Relaxed structures: I4/mmm SrO2(001) on Pca21 ZrO2(100)

2 cells of SrO2(001) on 1 of ZrO2(100), with [1-10] along [010]; the film is strained by +1.8% and +1.4% in the plane and −0.6% along its normal. The learned potential PET-MAD placed the film on the substrate, for up to three pairs of terminations. DFT then relaxed up to 6 Å on each side of the interface, with the rest of the substrate held and the rest of the film rigid, and the same atoms of each slab alone.

The interface (52 O, 12 Sr and 14 Zr atoms), relaxed in r2SCAN+rVV10:
78
Lattice="5.0641 0 0 0 5.0854 0 0 0 50.4" pbc="T T F"
O 0.026 3.837 6.506
O 2.509 1.144 6.688
Zr 1.216 2.555 7.455
Zr 3.831 5.036 7.611
O 2.74 3.485 8.31
O 0.097 1.267 8.567
O 0.111 3.8 9.104
O 2.765 0.863 9.433
Zr 3.851 2.543 10.052
Zr 1.19 5.065 10.34
O 2.205 3.311 10.935
O 4.886 1.264 11.353
O 4.88 3.803 11.675
O 2.175 0.709 12.146
Zr 1.179 2.551 12.682
Zr 3.885 0.008 13.006
O 2.889 3.252 13.542
O 0.195 1.272 14.07
O 0.195 3.814 14.254
O 2.889 0.709 14.782
Zr 3.885 2.551 15.318
Zr 1.179 0.008 15.642
O 2.175 3.252 16.178
O 4.869 1.272 16.706
O 4.869 3.814 16.89
O 2.175 0.709 17.418
Zr 1.179 2.551 17.954
Zr 3.885 0.008 18.278
O 2.889 3.252 18.814
O 0.191 1.266 19.299
O 0.171 3.819 19.61
O 2.872 0.754 20.037
Zr 3.864 2.531 20.611
Zr 1.198 0.022 20.927
O 2.255 3.363 21.488
O 4.961 1.33 21.89
O 4.998 3.896 22.416
O 2.326 0.891 22.65
Zr 1.253 2.525 23.313
Zr 3.862 0.062 23.58
O 2.847 3.431 24.139
O 0.232 1.161 24.421
O 2.897 0.67 25.716
O 0.44 3.584 25.723
Sr 3.134 3.205 26.511
Sr 0.66 0.694 26.708
O 3.244 0.668 27.177
O 0.601 3.216 27.179
O 0.555 0.764 29.126
O 3.065 3.282 29.109
Sr 0.541 3.295 29.825
Sr 3.08 0.74 29.854
O 0.55 0.737 30.6
O 3.082 3.28 30.6
O 3.082 0.737 32.403
O 0.55 3.28 32.403
Sr 0.55 0.738 33.152
Sr 3.082 3.28 33.152
O 3.082 0.737 33.901
O 0.55 3.28 33.901
O 0.55 0.737 35.703
O 3.082 3.28 35.703
Sr 3.082 0.738 36.452
Sr 0.55 3.28 36.452
O 0.55 0.737 37.201
O 3.082 3.28 37.201
O 3.082 0.737 39.004
O 0.55 3.28 39.004
Sr 0.539 0.738 39.745
Sr 3.071 3.281 39.745
O 3.067 0.74 40.493
O 0.535 3.282 40.493
O 0.546 0.735 42.305
O 3.078 3.278 42.305
Sr 3.074 0.731 43.017
Sr 0.542 3.274 43.017
O 0.541 0.727 43.812
O 3.073 3.27 43.812

The strained slab of I4/mmm SrO2(001) alone (24 O and 12 Sr atoms), relaxed in r2SCAN+rVV10:
36
Lattice="5.0641 0 0 0 5.0854 0 0 0 32" pbc="T T F"
O 3.085 0.766 7.006
O 0.552 3.309 7.006
Sr 0.552 0.768 7.806
Sr 3.085 3.311 7.806
O 3.085 0.772 8.507
O 0.553 3.314 8.507
O 0.552 0.787 10.315
O 3.084 3.33 10.315
Sr 3.084 0.771 11.051
Sr 0.552 3.313 11.051
O 0.552 0.758 11.798
O 3.084 3.3 11.798
O 3.084 0.758 13.601
O 0.552 3.3 13.601
Sr 0.552 0.758 14.35
Sr 3.084 3.301 14.35
O 3.084 0.758 15.098
O 0.552 3.3 15.098
O 0.552 0.758 16.901
O 3.084 3.3 16.901
Sr 3.084 0.758 17.65
Sr 0.552 3.301 17.65
O 0.552 0.758 18.399
O 3.084 3.3 18.399
O 3.084 0.758 20.202
O 0.552 3.3 20.202
Sr 0.541 0.759 20.942
Sr 3.073 3.301 20.942
O 3.069 0.76 21.691
O 0.536 3.303 21.691
O 0.547 0.756 23.503
O 3.079 3.299 23.503
Sr 3.076 0.752 24.215
Sr 0.544 3.295 24.215
O 0.542 0.748 25.01
O 3.074 3.29 25.01
